Relaxed structures: Pm-3m CuAu3(100) on Pnma TiSi(110)

7 cells of CuAu3(100) on 3 of TiSi(110), with [012] along [1-11]; the film is strained by +4.5% and −4.8% in the plane and +0.8% along its normal. The learned potential PET-MAD placed the film on the substrate, for up to three pairs of terminations. DFT then relaxed up to 6 Å on each side of the interface, with the rest of the substrate held and the rest of the film rigid, and the same atoms of each slab alone.

The interface (63 Au, 21 Cu, 48 Si and 48 Ti atoms), relaxed in r2SCAN+rVV10:
180
Lattice="4.9881 7.4433 0 -9.9762 7.4433 0 0 0 38.4" pbc="T T F"
Ti -3.042 5.649 7.538
Ti 1.946 5.649 7.538
Ti -3.042 13.092 7.538
Si -5.536 4.837 7.609
Si -0.548 4.837 7.609
Si -5.536 12.28 7.609
Si -8.194 8.117 7.834
Si -3.206 8.117 7.834
Si 1.782 8.117 7.834
Ti -5.611 7.326 8.488
Ti -0.623 7.326 8.488
Ti 4.365 7.326 8.488
Ti 0.637 2.788 8.915
Ti -4.351 10.232 8.915
Ti 0.637 10.232 8.915
Si -1.806 2.088 9.085
Si -6.794 9.532 9.085
Si -1.806 9.532 9.085
Si -4.306 5.229 9.598
Si 0.682 5.229 9.598
Si -4.306 12.672 9.598
Ti -1.872 4.489 9.972
Ti -6.86 11.932 9.972
Ti -1.872 11.932 9.972
Ti -8.126 7.371 10.416
Ti -3.138 7.371 10.416
Ti 1.85 7.371 10.416
Si -5.734 6.614 10.879
Si -0.746 6.614 10.879
Si 4.242 6.614 10.879
Si -8.173 9.805 11.113
Si -3.185 9.805 11.113
Si 1.804 9.805 11.113
Ti -0.634 1.622 11.517
Ti -5.622 9.065 11.517
Ti -0.634 9.065 11.517
Ti -4.353 4.475 12.024
Ti 0.636 4.475 12.024
Ti -4.353 11.918 12.024
Si -1.774 3.738 12.421
Si -6.762 11.181 12.421
Si -1.774 11.181 12.421
Si -9.254 6.939 12.691
Si -4.266 6.939 12.691
Si 0.722 6.939 12.691
Ti -6.843 6.191 13.108
Ti -1.855 6.191 13.108
Ti 3.133 6.191 13.108
Ti -8.121 9.07 13.578
Ti -3.133 9.07 13.578
Ti 1.855 9.07 13.578
Si -0.714 0.877 13.987
Si -5.701 8.32 13.998
Si -0.721 8.317 13.99
Si -3.228 4.094 14.271
Si 1.78 4.105 14.268
Si -3.214 11.531 14.308
Ti -0.631 3.359 14.655
Ti -5.633 10.786 14.712
Ti -0.644 10.783 14.7
Ti -4.371 6.221 15.182
Ti 0.623 6.213 15.161
Ti -4.364 13.662 15.157
Si -6.773 5.463 15.61
Si -1.826 5.484 15.551
Si 3.211 5.483 15.566
Si 0.739 1.231 15.836
Si 0.718 8.672 15.849
Si -4.26 8.702 15.864
Ti -6.827 7.932 16.291
Ti -1.861 7.937 16.284
Ti 3.146 7.945 16.284
Ti -3.11 3.341 16.718
Ti 1.923 3.356 16.696
Ti -3.124 10.834 16.831
Si -0.649 2.667 17.056
Si -5.679 10.059 17.215
Si -0.689 10.052 17.156
Si -3.21 5.738 17.548
Si 1.819 5.802 17.474
Si -3.238 13.351 17.47
Ti -0.637 5.124 17.708
Ti -5.629 12.534 17.824
Ti -5.635 5.059 17.881
Ti -4.328 7.959 18.295
Ti 0.635 7.954 18.301
Ti -9.358 8.088 18.334
Si -1.801 7.16 18.755
Si 3.194 7.225 18.814
Si -6.83 7.289 18.803
Si 0.735 3.393 18.931
Si 0.74 10.454 19.066
Ti -1.731 2.235 19.162
Si -4.381 10.395 19.194
Ti -1.869 9.658 19.33
Ti -6.954 9.708 19.429
Au -2.849 12.274 19.762
Au 1.684 5.541 20.096
Cu -0.725 4.777 20.358
Cu -2.881 5.973 20.474
Au -5.351 6.476 20.514
Au -5.71 11.95 20.563
Cu 4.36 7.159 20.814
Au -0.745 7.733 20.83
Cu 1.842 8.129 20.815
Cu -0.452 11.371 20.823
Au 0.51 2.056 20.873
Cu -8 7.258 20.892
Cu -4.15 8.799 20.88
Au -2.789 3.432 21.121
Au -2.241 10.061 22.233
Au 2.194 3.615 22.472
Au 2.696 6.292 22.736
Au -4.433 13.242 22.728
Au -1.554 1.497 22.784
Au -6.7 5.293 22.753
Au -2.973 7.446 22.799
Au -5.903 7.971 22.767
Au -0.694 4.126 22.916
Au 0.472 9.51 22.878
Au -4.964 10.511 22.868
Au -3.908 4.89 22.99
Au -0.082 6.763 23.163
Au -8.63 8.424 23.184
Au -2.656 3.144 24.824
Au 1.131 5.117 24.835
Cu -1.967 5.8 24.847
Au -1.31 8.567 24.829
Cu -0.534 11.17 24.845
Au -3.275 11.628 24.799
Cu -6.092 12.183 24.777
Cu 0.169 2.592 24.945
Au -4.824 6.461 24.893
Cu -7.577 6.815 24.929
Au 4.41 7.351 24.857
Cu 1.678 7.933 24.854
Cu -4.027 9.016 24.862
Au -6.835 9.629 24.851
Au -1.553 1.568 26.866
Au 2.01 3.695 26.866
Au -0.84 4.227 26.87
Au -3.69 4.758 26.866
Au -6.54 5.29 26.87
Au 2.723 6.353 26.87
Au -0.127 6.885 26.866
Au -2.977 7.417 26.87
Au -5.828 7.948 26.866
Au -8.678 8.48 26.87
Au 0.586 9.543 26.87
Au -2.265 10.075 26.866
Au -5.115 10.607 26.87
Au -4.403 13.264 26.866
Cu 0.242 2.638 28.891
Au -2.618 3.165 28.871
Au 0.945 5.291 28.871
Cu -1.896 5.828 28.891
Au -4.756 6.355 28.871
Cu -7.597 6.891 28.891
Au 4.508 7.418 28.871
Cu 1.667 7.954 28.891
Au -1.193 8.481 28.871
Cu -4.034 9.018 28.891
Au -6.893 9.545 28.871
Cu -0.471 11.144 28.891
Au -3.33 11.671 28.871
Cu -6.172 12.208 28.891
Au -0.834 4.227 30.823
Au -6.535 5.29 30.823
Au 2.729 6.354 30.823
Au -2.972 7.417 30.823
Au -8.673 8.48 30.823
Au 0.591 9.543 30.823
Au -5.11 10.607 30.823
Au -1.545 1.569 30.893
Au 2.018 3.696 30.893
Au -3.683 4.759 30.893
Au -0.12 6.886 30.893
Au -5.82 7.949 30.893
Au -2.257 10.076 30.893
Au -4.395 13.266 30.893

The strained slab of Pm-3m CuAu3(100) alone (63 Au and 21 Cu atoms), relaxed in r2SCAN+rVV10:
84
Lattice="4.9881 7.4433 0 -9.9762 7.4433 0 0 0 24" pbc="T T F"
Au -5.801 6.433 6.78
Cu -1.035 5.123 6.993
Cu -3.361 5.829 6.999
Au -1.502 7.636 7.036
Au -3.004 12.076 7.016
Au 1.448 5.377 7.051
Au -5.774 12.516 7.06
Au -2.767 3.212 7.174
Au 0.106 2.762 7.289
Cu -5.292 3.966 7.343
Cu -8.18 7.163 7.327
Cu -4.068 8.312 7.329
Cu 4.369 7.602 7.497
Cu 1.658 7.947 7.459
Au -2.226 9.926 8.557
Au -4.902 10.466 8.901
Au 2.313 3.623 9.046
Au -6.016 7.963 9.087
Au 0.442 9.553 9.145
Au -0.062 6.837 9.225
Au -1.693 1.597 9.283
Au -3.719 4.753 9.348
Au 2.792 6.33 9.312
Au -8.776 8.579 9.333
Au -4.348 13.258 9.326
Au -6.55 5.169 9.381
Au -0.849 4.232 9.487
Au -3.012 7.409 9.46
Au 1.039 5.244 11.238
Cu -7.645 6.872 11.236
Cu 1.581 7.928 11.227
Au -1.194 8.542 11.21
Au -6.871 9.549 11.213
Au -3.373 11.513 11.21
Cu -6.117 12.137 11.203
Cu 0.227 2.628 11.348
Au -2.697 3.117 11.312
Cu -1.907 5.832 11.315
Au -4.865 6.374 11.258
Au 4.475 7.417 11.285
Cu -4.151 8.991 11.253
Cu -0.501 11.118 11.304
Au -1.576 1.55 13.263
Au 1.987 3.676 13.263
Au -0.863 4.208 13.267
Au -3.714 4.74 13.263
Au -6.564 5.272 13.267
Au 2.7 6.335 13.267
Au -0.151 6.866 13.263
Au -3.001 7.399 13.267
Au -5.851 7.93 13.263
Au -8.701 8.462 13.267
Au 0.562 9.525 13.267
Au -2.289 10.056 13.263
Au -5.138 10.588 13.267
Au -4.426 13.246 13.263
Cu 0.218 2.62 15.288
Au -2.641 3.146 15.268
Au 0.922 5.273 15.268
Cu -1.919 5.809 15.288
Au -4.779 6.336 15.268
Cu -7.62 6.873 15.288
Au 4.485 7.4 15.268
Cu 1.643 7.936 15.288
Au -1.216 8.463 15.268
Cu -4.057 8.999 15.288
Au -6.917 9.526 15.268
Cu -0.494 11.126 15.288
Au -3.354 11.653 15.268
Cu -6.195 12.19 15.288
Au -0.858 4.209 17.22
Au -6.558 5.272 17.22
Au 2.705 6.335 17.22
Au -2.995 7.399 17.22
Au -8.696 8.462 17.22
Au 0.568 9.525 17.22
Au -5.133 10.589 17.22
Au -1.568 1.551 17.291
Au 1.995 3.678 17.291
Au -3.706 4.741 17.291
Au -0.143 6.868 17.291
Au -5.844 7.931 17.291
Au -2.281 10.058 17.291
Au -4.418 13.248 17.291

The interface (63 Au, 21 Cu, 48 Si and 48 Ti atoms), relaxed in r2SCAN+rVV10:
180
Lattice="4.9881 7.4433 0 -9.9762 7.4433 0 0 0 38.4" pbc="T T F"
Si -8.141 8.054 7.314
Si -3.152 8.054 7.314
Si 1.836 8.054 7.314
Ti -5.627 7.457 7.931
Ti -0.639 7.457 7.931
Ti 4.349 7.457 7.931
Ti 0.602 2.746 8.432
Ti -4.386 10.189 8.432
Ti 0.602 10.189 8.432
Si -1.855 2.145 8.515
Si -6.843 9.588 8.515
Si -1.855 9.588 8.515
Si -4.355 5.261 8.785
Si 0.633 5.261 8.785
Si -4.355 12.705 8.785
Ti -1.896 4.509 9.443
Ti -6.884 11.953 9.443
Ti -1.896 11.953 9.443
Ti -8.123 7.362 9.842
Ti -3.135 7.362 9.842
Ti 1.853 7.362 9.842
Si -5.708 6.593 10.262
Si -0.72 6.593 10.262
Si 4.268 6.593 10.262
Si -3.172 2.371 10.566
Si -8.161 9.814 10.566
Si -3.172 9.814 10.566
Ti -0.628 1.622 10.94
Ti -5.616 9.065 10.94
Ti -0.628 9.065 10.94
Ti -4.343 4.509 11.381
Ti 0.645 4.509 11.381
Ti -4.343 11.952 11.381
Si -1.756 3.751 11.848
Si -6.744 11.195 11.848
Si -1.756 11.195 11.848
Si -9.251 6.955 12.114
Si -4.263 6.955 12.114
Si 0.725 6.955 12.114
Ti -6.847 6.202 12.534
Ti -1.859 6.202 12.534
Ti 3.129 6.202 12.534
Ti -8.121 9.07 12.986
Ti -3.133 9.07 12.986
Ti 1.855 9.07 12.986
Si -0.722 0.879 13.403
Si -5.71 8.322 13.403
Si -0.722 8.322 13.403
Si -3.216 4.101 13.682
Si 1.772 4.101 13.682
Si -3.216 11.544 13.682
Ti -0.639 3.353 14.1
Ti -5.627 10.796 14.1
Ti -0.639 10.796 14.1
Ti -4.361 6.233 14.563
Ti 0.628 6.232 14.551
Ti -4.34 13.672 14.582
Si -6.743 5.465 15.028
Si -1.794 5.486 14.961
Si 3.221 5.479 14.975
Si 0.734 8.705 15.237
Si 0.727 1.246 15.287
Si -4.254 8.695 15.276
Ti -1.841 7.94 15.737
Ti 3.134 7.946 15.694
Ti -6.819 7.951 15.722
Ti -3.117 3.394 16.174
Ti 1.868 3.384 16.182
Ti -3.12 10.838 16.194
Si -0.679 10.095 16.501
Si -0.691 2.617 16.57
Si -5.649 10.1 16.556
Si -3.22 5.885 16.816
Si 1.759 5.866 16.795
Si -3.198 13.311 16.864
Ti -0.634 5.094 17.134
Ti -5.634 12.566 17.231
Ti -5.617 5.064 17.391
Ti 0.625 7.97 17.652
Ti -9.384 7.926 17.784
Ti -4.33 7.988 17.777
Si 3.075 7.25 18.224
Si -6.843 7.263 18.249
Si -1.764 7.12 18.32
Si 0.645 10.352 18.489
Si 0.628 2.908 18.617
Ti -6.901 9.746 18.649
Ti -1.937 9.688 18.563
Si -4.39 10.438 18.667
Ti -1.88 2.294 18.775
Ti 1.86 5.069 19.147
Ti -3.205 5.086 19.166
Ti -3.061 12.56 19.27
Si -0.778 4.598 19.546
Si -5.594 13.229 19.691
Au -5.372 6.448 20.131
Si -0.776 11.503 20.065
Cu -3.059 7.701 20.251
Au -0.474 8.269 20.338
Cu 2.074 7.614 20.437
Cu -7.742 7.709 20.393
Cu -5.226 8.974 20.544
Au -0.323 0.625 20.564
Au -3.574 3.004 20.957
Cu -2.351 10.058 21.056
Au -7.797 10.272 21.052
Au -4.683 11.421 21.127
Cu -0.796 3.098 21.327
Au 0.287 5.796 21.272
Cu 2.95 5.329 21.52
Au -7.455 5.628 22.099
Au -4.669 5.287 22.724
Au -3.98 7.97 22.692
Au -6.79 8.269 22.832
Au -1.232 7.455 22.939
Au -1.901 4.802 23.032
Au -5.097 13.723 23.001
Au 0.425 1.494 23.086
Au -0.414 10.066 23.063
Au -2.398 2.05 23.164
Au 1.789 6.92 23.24
Au 1.056 4.163 23.289
Au -3.219 10.592 23.324
Au -6.091 10.989 23.396
Cu -3.002 6.365 24.933
Au -5.711 6.771 24.909
Au -3.65 3.728 25.012
Cu -8.401 7.305 24.97
Cu -0.755 3.133 25.099
Au -0.146 5.848 25.064
Au 3.647 7.853 25.073
Cu 0.691 8.501 25.078
Au -2.144 8.899 25.099
Cu -4.963 9.354 25.103
Au -7.874 9.899 25.126
Cu -1.43 11.633 25.066
Au -4.251 12.241 25.135
Cu 2.808 5.25 25.15
Au 0.337 1.515 27.08
Au -2.513 2.046 27.075
Au 1.05 4.172 27.075
Au -1.8 4.705 27.08
Au -4.651 5.236 27.075
Au -7.501 5.768 27.08
Au 1.762 6.831 27.08
Au -1.088 7.362 27.075
Au -3.938 7.894 27.08
Au -6.789 8.426 27.075
Au -0.375 10.021 27.08
Au -3.226 10.552 27.075
Au -6.076 11.085 27.08
Au -5.364 13.742 27.075
Cu -0.719 3.116 29.101
Au -3.579 3.642 29.081
Cu 2.844 5.242 29.101
Au -0.016 5.769 29.081
Cu -2.857 6.306 29.101
Au -5.716 6.832 29.081
Cu -8.558 7.369 29.101
Au 3.547 7.896 29.081
Cu 0.706 8.432 29.101
Au -2.153 8.959 29.081
Cu -4.995 9.495 29.101
Au -7.854 10.022 29.081
Cu -1.432 11.622 29.101
Au -4.291 12.149 29.081
Au 0.343 1.515 31.032
Au -1.795 4.705 31.032
Au -7.496 5.768 31.032
Au 1.768 6.831 31.032
Au -3.933 7.895 31.032
Au -0.37 10.021 31.032
Au -6.071 11.085 31.032
Au -2.506 2.047 31.103
Au 1.057 4.174 31.103
Au -4.643 5.237 31.103
Au -1.081 7.364 31.103
Au -6.781 8.427 31.103
Au -3.218 10.554 31.103
Au -5.356 13.744 31.103

The interface (63 Au, 21 Cu, 48 Si and 48 Ti atoms), relaxed in r2SCAN+rVV10:
180
Lattice="4.9881 7.4433 0 -9.9762 7.4433 0 0 0 38.4" pbc="T T F"
Ti -3.042 5.649 7.407
Ti 1.946 5.649 7.407
Ti -3.042 13.092 7.407
Si -5.536 4.837 7.478
Si -0.548 4.837 7.478
Si -5.536 12.28 7.478
Si -8.194 8.117 7.703
Si -3.206 8.117 7.703
Si 1.782 8.117 7.703
Ti -5.611 7.326 8.357
Ti -0.623 7.326 8.357
Ti 4.365 7.326 8.357
Ti 0.637 2.788 8.784
Ti -4.351 10.232 8.784
Ti 0.637 10.232 8.784
Si -1.806 2.088 8.953
Si -6.794 9.532 8.953
Si -1.806 9.532 8.953
Si -4.306 5.229 9.466
Si 0.682 5.229 9.466
Si -4.306 12.672 9.466
Ti -1.872 4.489 9.84
Ti -6.86 11.932 9.84
Ti -1.872 11.932 9.84
Ti -8.126 7.371 10.285
Ti -3.138 7.371 10.285
Ti 1.85 7.371 10.285
Si -5.734 6.614 10.748
Si -0.746 6.614 10.748
Si 4.242 6.614 10.748
Si -8.173 9.805 10.982
Si -3.185 9.805 10.982
Si 1.804 9.805 10.982
Ti -0.634 1.622 11.386
Ti -5.622 9.065 11.386
Ti -0.634 9.065 11.386
Ti -4.353 4.475 11.893
Ti 0.636 4.475 11.893
Ti -4.353 11.918 11.893
Si -1.774 3.738 12.289
Si -6.762 11.181 12.289
Si -1.774 11.181 12.289
Si -9.254 6.939 12.559
Si -4.266 6.939 12.559
Si 0.722 6.939 12.559
Ti -6.843 6.191 12.976
Ti -1.855 6.191 12.976
Ti 3.133 6.191 12.976
Ti -8.121 9.07 13.447
Ti -3.133 9.07 13.447
Ti 1.855 9.07 13.447
Si -0.718 0.871 13.872
Si -5.707 8.319 13.856
Si -0.714 8.313 13.873
Si -3.216 4.101 14.146
Si 1.768 4.11 14.124
Si -3.21 11.542 14.151
Ti -0.639 3.356 14.545
Ti -5.633 10.8 14.544
Ti -0.635 10.788 14.56
Ti -4.354 13.653 15.045
Ti -4.363 6.227 15.056
Ti 0.627 6.215 15.057
Si -1.818 5.496 15.442
Si 3.184 5.493 15.422
Si -6.783 5.472 15.471
Si 0.735 1.22 15.716
Si -4.258 8.707 15.689
Si 0.738 8.668 15.735
Ti -6.821 7.938 16.155
Ti -1.855 7.944 16.183
Ti 3.15 7.931 16.206
Ti 1.912 3.347 16.523
Ti -3.096 3.369 16.61
Ti -3.115 10.819 16.616
Si -0.659 2.649 16.971
Si -5.684 10.075 17.001
Si -0.66 10.061 17.005
Si 1.794 5.749 17.402
Si -3.201 5.803 17.433
Si -3.182 13.254 17.44
Ti -0.687 5.121 17.638
Ti -5.634 12.532 17.603
Ti -5.616 5.046 17.703
Ti -4.32 8.08 18.105
Ti -9.308 8.034 18.199
Ti 0.63 7.963 18.218
Si 3.215 7.095 18.744
Si -6.691 7.171 18.687
Si 0.743 3.263 18.77
Si -1.812 7.223 18.76
Si 0.779 10.509 18.915
Si -4.394 10.653 18.937
Ti -1.991 9.775 19.049
Ti -1.751 2.144 19.093
Ti -6.871 9.624 19.184
Au 0.9 5.485 19.92
Au -4.774 6.388 20.209
Au -6.103 12.052 20.372
Au -1.87 5.737 20.75
Au 4.574 7.259 20.766
Au -4.049 9.049 20.847
Au -0.515 11.263 20.808
Au -3.208 11.873 20.768
Au -7.621 7.198 20.933
Au 1.811 7.902 20.925
Au 0.449 2.438 20.972
Au -0.943 8.364 20.952
Au -2.717 3.218 21.224
Au -6.804 9.779 21.876
Au 1.692 4.489 22.386
Au -3.845 5.146 22.763
Cu -6.575 5.298 22.844
Au -5.408 7.654 22.797
Au -2.115 10.097 22.825
Au -1.341 1.603 22.93
Cu -0.895 4.261 22.901
Au 0.109 6.764 22.887
Cu -2.693 7.508 22.865
Au -4.31 13.302 22.869
Cu 3.019 6.53 23.008
Cu 0.619 9.494 22.955
Cu -4.729 10.679 23.005
Cu -8.659 8.454 23.104
Au -2.555 3.245 24.841
Au -6.753 9.584 24.779
Au 0.381 2.725 24.906
Au -1.753 5.857 24.872
Au -7.41 6.928 24.893
Au 1.803 8.021 24.928
Au -1.044 8.506 24.895
Au -3.888 9.048 24.913
Au -0.35 11.19 24.852
Au -3.166 11.72 24.921
Au -6.036 12.206 24.86
Au 1.151 5.331 24.972
Au -4.588 6.393 25.047
Au 4.673 7.451 24.973
Au -1.385 1.615 26.912
Au 2.178 3.742 26.912
Cu -0.678 4.276 26.921
Au -3.522 4.805 26.912
Cu -6.379 5.34 26.921
Cu 2.885 6.403 26.921
Au 0.04 6.932 26.912
Cu -2.816 7.466 26.921
Au -5.66 7.995 26.912
Cu -8.516 8.53 26.921
Cu 0.747 9.593 26.921
Au -2.097 10.122 26.912
Cu -4.953 10.656 26.921
Au -4.235 13.312 26.912
Au 0.4 2.681 28.92
Au -1.738 5.871 28.92
Au -7.439 6.934 28.92
Au 1.825 7.997 28.92
Au -3.876 9.061 28.92
Au -0.313 11.188 28.92
Au -6.014 12.251 28.92
Au -2.449 3.212 28.958
Au 1.113 5.338 28.958
Au -4.587 6.402 28.958
Au 4.676 7.465 28.958
Au -1.024 8.528 28.958
Au -6.725 9.592 28.958
Au -3.162 11.718 28.958
Cu -0.666 4.277 30.782
Cu -6.367 5.34 30.782
Cu 2.897 6.403 30.782
Cu -2.804 7.467 30.782
Cu -8.505 8.53 30.782
Cu 0.759 9.593 30.782
Cu -4.942 10.657 30.782
Au -1.381 1.615 31.015
Au 2.182 3.742 31.015
Au -3.519 4.805 31.015
Au 0.044 6.932 31.015
Au -5.656 7.995 31.015
Au -2.094 10.122 31.015
Au -4.231 13.312 31.015

The strained slab of Pm-3m CuAu3(100) alone (63 Au and 21 Cu atoms), relaxed in r2SCAN+rVV10:
84
Lattice="4.9881 7.4433 0 -9.9762 7.4433 0 0 0 24" pbc="T T F"
Au 0.392 2.704 7.016
Au -2.46 3.241 6.965
Au 1.096 5.366 6.967
Au -1.755 5.902 7.017
Au -4.605 6.43 6.963
Au -7.455 6.964 7.016
Au 4.661 7.492 6.963
Au 1.813 8.024 7.018
Au -1.036 8.558 6.963
Au -3.887 9.087 7.016
Au -6.735 9.62 6.963
Au -0.326 11.215 7.016
Au -3.176 11.747 6.964
Au -6.028 12.278 7.016
Cu -0.681 4.304 8.935
Cu -6.385 5.369 8.937
Cu 2.881 6.431 8.939
Cu -2.822 7.495 8.941
Cu -8.518 8.557 8.943
Cu 0.745 9.622 8.938
Cu -4.958 10.684 8.938
Au -1.392 1.646 8.96
Au 2.169 3.771 8.96
Au -3.534 4.836 8.96
Au 0.028 6.963 8.961
Au -5.67 8.025 8.96
Au -2.107 10.152 8.96
Au -4.246 13.342 8.96
Au 0.386 2.712 10.96
Au -2.463 3.242 10.972
Au 1.1 5.369 10.972
Au -1.752 5.901 10.958
Au -4.602 6.431 10.973
Au -7.453 6.964 10.958
Au 4.662 7.495 10.973
Au 1.812 8.028 10.958
Au -1.038 8.558 10.973
Au -3.889 9.09 10.959
Au -6.738 9.621 10.973
Au -0.326 11.217 10.958
Au -3.176 11.748 10.972
Au -6.027 12.281 10.959
Au -1.392 1.647 12.965
Au 2.171 3.774 12.965
Cu -0.686 4.308 12.974
Au -3.53 4.837 12.965
Cu -6.386 5.371 12.974
Cu 2.877 6.434 12.974
Au 0.033 6.964 12.965
Cu -2.823 7.498 12.974
Au -5.668 8.027 12.965
Cu -8.524 8.561 12.974
Cu 0.739 9.624 12.974
Au -2.105 10.154 12.965
Cu -4.961 10.688 12.974
Au -4.243 13.344 12.965
Au 0.392 2.713 14.973
Au -2.457 3.243 15.011
Au 1.106 5.37 15.011
Au -1.746 5.902 14.973
Au -4.595 6.433 15.011
Au -7.446 6.966 14.973
Au 4.669 7.497 15.011
Au 1.817 8.029 14.973
Au -1.032 8.56 15.011
Au -3.884 9.092 14.973
Au -6.733 9.623 15.011
Au -0.321 11.219 14.973
Au -3.17 11.75 15.011
Au -6.021 12.282 14.973
Cu -0.674 4.308 16.835
Cu -6.375 5.372 16.835
Cu 2.889 6.435 16.835
Cu -2.812 7.498 16.835
Cu -8.512 8.562 16.835
Cu 0.751 9.625 16.835
Cu -4.95 10.688 16.835
Au -1.389 1.647 17.069
Au 2.174 3.773 17.069
Au -3.526 4.837 17.069
Au 0.036 6.963 17.069
Au -5.664 8.027 17.069
Au -2.101 10.153 17.069
Au -4.239 13.343 17.069
